Relaxed structures from a DFT study of interstitial O in a stack of amorphous SiO2 between W(110) electrodes with 1.8 more O per nm²

They can include metastable forms and reference structures, such as a clean host or a free molecule. Learned potentials proposed many of the starting structures, and made any amorphous part.

A periodic cell (O89Si42W80, net moment 1 μB), relaxed in HSE06:
211
Lattice="10.3903 0 0 -0.9665 10.9352 0 -0.2517 0.1854 28.5245" pbc="T T T"
W 7.148 3.405 0.024
W 4.516 4.164 0.008
W 4.336 6.809 0.024
W 1.359 10.192 0.02
W 4.729 1.227 0.061
W 9.806 2.642 0.051
W 1.881 4.691 0.075
W 6.98 6.121 0.078
W 1.529 7.508 0.084
W 9.42 8.024 0.104
W 4.072 9.552 0.082
W 9.16 10.771 0.054
W 3.525 0.32 2.21
W 0.895 0.953 2.224
W 8.624 1.66 2.174
W 5.97 2.37 2.225
W 3.325 3.035 2.232
W 0.648 3.682 2.208
W 8.399 4.375 2.212
W 5.72 5.08 2.216
W 3.08 5.779 2.221
W 0.428 6.413 2.242
W 8.159 7.089 2.195
W 5.482 7.821 2.223
W 2.832 8.523 2.228
W 0.18 9.165 2.25
W 7.893 9.843 2.193
W 5.246 10.571 2.256
W 7.183 3.364 4.443
W 9.601 5.421 4.427
W 4.273 6.799 4.44
W 6.707 8.833 4.44
W 7.416 0.642 4.465
W 4.765 1.323 4.472
W 2.115 1.998 4.452
W 9.838 2.675 4.473
W 4.508 4.061 4.467
W 1.866 4.729 4.458
W 6.938 6.093 4.458
W 1.636 7.465 4.462
W 9.362 8.161 4.456
W 4.027 9.542 4.47
W 1.381 10.21 4.466
W 9.117 10.892 4.452
W 3.575 0.283 6.725
W 0.903 0.967 6.72
W 8.642 1.671 6.714
W 3.327 3.027 6.707
W 0.662 3.706 6.653
W 8.386 4.385 6.695
W 5.733 5.082 6.673
W 3.05 5.765 6.728
W 0.413 6.424 6.685
W 8.156 7.146 6.652
W 5.472 7.823 6.657
W 2.832 8.496 6.677
W 0.207 9.138 6.699
W 7.937 9.898 6.676
W 5.254 10.561 6.728
W 5.976 2.353 6.755
W 4.244 6.876 8.731
W 2.022 2 8.825
W 7.193 3.411 8.835
W 9.639 5.38 8.77
W 6.953 6.146 8.831
W 6.719 8.812 8.789
W 9.801 2.702 8.912
W 1.874 4.735 8.874
W 9.363 8.153 8.884
W 1.472 10.124 8.853
W 9.147 10.788 8.876
W 4.749 1.341 9.03
W 4.481 4.019 9.037
W 4.113 9.495 8.951
W 7.418 0.635 9.06
W 1.623 7.476 9.175
O 3.014 0.695 10.026
O 0.458 1.489 10.317
O 6.231 4.655 10.283
O 8.24 2.445 10.42
O 3.218 4.773 10.607
O 4.539 2.676 10.695
Si 7.582 7.804 10.937
Si 6.041 9.931 10.929
O 1.423 7.321 11.063
O 9.243 7.664 11.235
O 4.403 9.709 11.381
Si 6.952 5.55 11.531
Si 3.489 3.521 11.642
Si 0.798 1.885 11.908
O 2.104 2.796 11.966
Si 8.402 2.98 11.997
O 8.139 4.572 12.045
O 6.916 8.929 11.977
Si 0.234 7.588 12.13
O 9.919 2.711 12.433
O 5.859 5.828 12.67
O 1.011 0.61 12.817
O 0.384 9.042 12.75
Si 3.966 9.987 12.95
O 7.366 2.248 12.95
O 4.129 3.944 13.048
O 2.476 10.569 13.094
O 5.992 0.149 13.408
O 0.223 6.513 13.353
Si 0.919 10.362 13.466
Si 4.971 5.102 13.814
O 4.181 8.658 13.806
Si 6.931 1.219 14.126
O 3.987 6.156 14.49
O 8.243 0.52 14.735
O 2.001 7.738 14.84
O 5.93 4.516 14.935
Si 0.633 6.88 14.907
Si 3.6 7.653 14.919
O 0.649 10.307 15.045
O 6.087 1.961 15.267
O -0.467 7.907 15.475
O 0.832 5.651 15.903
Si 6.15 3.378 16.058
Si -0.182 9.376 16.096
Si 8.623 0.191 16.284
O 8.764 9.988 16.34
O 4.112 8.072 16.373
O 7.629 3.599 16.632
O 9.178 1.491 17.008
O 6.339 10.586 17.009
O 4.984 3.408 17.151
O 2.472 4.147 17.23
O -0.194 3.757 17.269
Si 0.999 4.812 17.289
Si 8.826 2.97 17.544
O 0.647 9.26 17.451
O 4.999 0.274 18.011
Si 4.173 7.896 17.987
Si 3.675 3.513 18.103
O 4.814 6.455 18.257
Si 5.461 10.515 18.342
O 3.196 2.056 18.594
O 2.689 8.118 18.612
O 0.911 5.646 18.675
O 5.184 8.958 18.654
Si 1.412 9.094 18.852
O 8.342 2.9 19.047
Si 3.94 0.748 19.151
O 4.069 4.346 19.43
O 1.88 10.535 19.386
O 7.103 0.305 19.613
O 6.653 5.03 19.592
Si 5.155 5.549 19.568
O 9.136 4.981 19.946
O 0.378 8.568 19.972
Si 0.295 5.194 20.131
Si 7.77 3.958 20.226
O 4.77 0.977 20.512
O 6.636 2.763 20.742
O 1.226 3.957 20.704
Si 6.361 1.211 20.767
O 4.8 6.478 20.85
O 0.508 6.336 21.255
Si 0.219 7.895 21.431
O 8.132 4.149 21.842
O 3.993 8.731 22.026
Si 4.989 7.44 22.108
O 9.153 8.224 22.063
O 6.785 0.553 22.201
Si 1.849 3.654 22.158
O 2.774 2.319 22.283
O 6.542 7.83 22.286
O 1.353 8.393 22.462
O 2.363 10.744 22.643
O 2.795 4.851 22.688
O 9.232 1.415 22.827
Si 2.68 9.192 22.854
Si 7.867 8.383 23.013
Si 7.985 0.468 23.248
O 0.615 3.427 23.196
Si 2.765 1.119 23.368
O 4.522 6.671 23.449
O 7.582 9.909 23.419
Si 0.005 2.051 23.755
O 1.212 0.967 23.858
Si 3.69 5.383 23.892
O 4.785 4.325 24.448
O 8.165 7.619 24.433
O 2.948 8.912 24.436
O 7.492 0.986 24.735
O 3.687 1.315 24.709
O 7.279 3.598 24.987
O 2.719 5.77 25.123
O 9.667 2.382 25.187
Si 8.083 2.295 25.464
Si 6.009 4.452 25.469
O 6.497 5.994 25.683
Si 7.856 6.871 25.798
Si 2.521 8.865 25.959
Si 3.36 1.044 26.291
O 1.504 7.625 26.347
O 1.802 10.303 26.35
O 9.084 5.965 26.365
O 1.888 1.847 26.466
Si 2.034 5.981 26.557
O 5.537 3.894 26.924
O 3.836 8.538 26.897
O 7.926 2.302 27.14
O 7.548 7.878 27.116
O 7.298 10.586 27.387
W 9.401 5.532 28.217
W 1.801 2.18 28.295
W 7.089 0.828 28.506
W 6.46 9.095 28.509

A periodic cell (O88Si42W80), relaxed in HSE06:
210
Lattice="10.3903 0 0 -0.9665 10.9352 0 -0.2517 0.1854 28.5245" pbc="T T T"
W 7.337 0.629 0.008
W 7.14 3.4 0.041
W 4.522 4.149 0.008
W 4.335 6.8 0.032
W 6.71 8.893 0.002
W 1.358 10.174 0.033
W 4.729 1.214 0.078
W 9.809 2.625 0.084
W 1.877 4.67 0.104
W 6.994 6.106 0.114
W 1.531 7.492 0.096
W 9.416 8.01 0.12
W 4.06 9.529 0.1
W 9.154 10.758 0.068
W 3.515 0.303 2.224
W 0.887 0.937 2.238
W 8.613 1.645 2.194
W 5.96 2.357 2.242
W 3.317 3.016 2.242
W 0.64 3.666 2.226
W 8.39 4.361 2.234
W 5.707 5.065 2.231
W 3.072 5.759 2.235
W 8.15 7.076 2.215
W 5.474 7.807 2.24
W 2.825 8.505 2.243
W 7.885 9.829 2.208
W 0.418 6.398 2.257
W 0.172 9.149 2.261
W 5.236 10.554 2.268
W 9.589 5.407 4.441
W 7.402 0.628 4.478
W 4.751 1.307 4.483
W 2.102 1.985 4.462
W 9.825 2.66 4.488
W 7.168 3.352 4.458
W 4.495 4.046 4.481
W 1.854 4.715 4.47
W 6.925 6.08 4.473
W 4.26 6.784 4.454
W 1.622 7.45 4.474
W 9.351 8.148 4.469
W 6.694 8.819 4.452
W 4.013 9.527 4.483
W 1.369 10.195 4.478
W 9.105 10.877 4.463
W 3.556 0.268 6.735
W 0.885 0.953 6.729
W 8.624 1.658 6.723
W 3.307 3.012 6.716
W 0.641 3.694 6.665
W 8.367 4.373 6.707
W 5.713 5.067 6.684
W 3.031 5.753 6.741
W 0.399 6.41 6.698
W 8.14 7.13 6.665
W 5.454 7.804 6.667
W 2.815 8.479 6.692
W 0.192 9.124 6.711
W 7.921 9.888 6.683
W 5.239 10.548 6.737
W 5.957 2.336 6.763
W 4.228 6.862 8.744
W 1.998 1.982 8.826
W 7.172 3.392 8.838
W 9.622 5.376 8.788
W 6.946 6.143 8.848
W 6.701 8.803 8.797
W 9.778 2.69 8.921
W 1.842 4.727 8.878
W 9.353 8.141 8.874
W 4.092 9.482 8.946
W 1.452 10.112 8.864
W 9.125 10.78 8.88
W 4.726 1.323 9.036
W 4.449 4.002 9.03
W 7.396 0.619 9.069
W 1.604 7.471 9.225
O 2.992 0.687 10.034
O 0.426 1.48 10.335
O 6.187 4.613 10.274
O 8.213 2.45 10.45
O 3.166 4.761 10.602
O 4.515 2.666 10.712
Si 7.57 7.808 10.922
Si 6.043 9.892 10.929
O 1.392 7.389 11.139
O 9.194 7.556 11.304
O 4.407 9.673 11.403
Si 6.907 5.545 11.478
Si 3.441 3.505 11.621
Si 0.749 1.895 11.909
O 2.097 2.736 12.003
Si 8.384 3.003 12.006
O 6.908 8.899 12.002
O 8.052 4.578 12.098
Si 0.176 7.581 12.187
O 9.916 2.794 12.429
O 5.784 5.887 12.582
O 0.871 0.624 12.854
O 0.153 9.027 12.862
Si 3.853 10.068 12.887
O 2.306 10.467 12.889
O 7.424 2.234 13.016
O 4.032 4.006 13.03
O 5.621 0.445 13.317
Si 0.802 10.361 13.431
O 0.253 6.536 13.455
Si 4.87 5.2 13.712
O 4.174 8.883 13.921
Si 6.78 1.219 14.078
O 3.937 6.303 14.386
O 7.888 0.181 14.633
O 5.784 4.602 14.866
O 2.008 7.847 14.934
Si 3.608 7.774 14.927
Si 0.657 6.962 14.983
O 0.721 10.365 15.042
O 6.119 2.023 15.311
O -0.43 7.978 15.6
Si 6.091 3.497 15.968
O 0.864 5.768 16.033
Si -0.13 9.485 16.109
Si 7.526 11.028 16.129
O 8.813 10.12 16.252
O 7.591 3.872 16.444
O 4.182 8.072 16.401
O 8.88 1.569 16.576
O -0.146 3.627 16.94
O 4.977 3.51 17.136
O 6.439 10.407 17.118
Si 8.774 3.038 17.157
Si 0.914 4.774 17.299
O 2.433 4.243 17.414
O 0.652 9.475 17.511
O 5.134 0.364 18.043
Si 4.16 7.899 18.004
Si 3.697 3.551 18.134
O 4.833 6.467 18.305
Si 5.52 10.484 18.406
O 3.248 2.07 18.585
O 2.636 8.074 18.554
O 8.338 2.984 18.695
O 0.444 5.38 18.735
O 5.095 8.972 18.769
Si 1.454 9.158 18.865
Si 4.053 0.809 19.171
O 4.165 4.32 19.486
O 2.078 10.528 19.452
O 6.717 4.992 19.569
Si 5.199 5.561 19.595
O 7.197 0.282 19.668
Si 7.774 3.817 19.946
O 0.424 8.616 19.981
Si 0.189 5.015 20.301
O 4.908 1.188 20.499
O 9.081 4.482 20.607
Si 6.494 1.194 20.826
O 1.312 3.938 20.777
O 7.042 2.718 20.872
O 4.938 6.457 20.898
O 0.336 6.323 21.205
Si 0.24 7.905 21.422
O 4.064 8.726 22.04
O 9.207 8.295 22.084
Si 1.923 3.618 22.244
Si 5.064 7.445 22.162
O 6.811 0.54 22.264
O 2.833 2.282 22.333
O 6.619 7.83 22.331
O 1.454 8.276 22.405
O 2.361 10.69 22.614
O 2.841 4.843 22.727
O 9.238 1.446 22.857
Si 2.723 9.147 22.865
Si 7.936 8.399 23.073
O 0.653 3.397 23.234
Si 8.022 0.47 23.32
Si 2.798 1.055 23.401
O 4.561 6.667 23.47
O 7.633 9.923 23.462
O 1.229 0.916 23.846
Si 0.042 2.019 23.806
Si 3.75 5.369 23.94
O 4.864 4.295 24.402
O 2.953 8.887 24.439
O 8.257 7.621 24.46
O 3.718 1.244 24.722
O 7.514 0.978 24.783
O 7.337 3.583 24.963
O 9.701 2.343 25.224
O 2.799 5.738 25.171
Si 8.112 2.288 25.516
Si 6.064 4.442 25.463
O 6.546 5.988 25.579
Si 7.892 6.856 25.823
Si 2.541 8.85 25.983
Si 3.375 1.014 26.328
O 1.543 7.595 26.348
O 1.802 10.282 26.338
O 9.107 5.94 26.376
O 1.917 1.838 26.463
Si 2.136 5.974 26.628
O 5.566 3.899 26.9
O 3.881 8.55 26.881
O 7.538 7.858 27.111
O 7.93 2.302 27.16
O 7.286 10.576 27.399
W 9.398 5.517 28.247
W 1.791 2.163 28.31
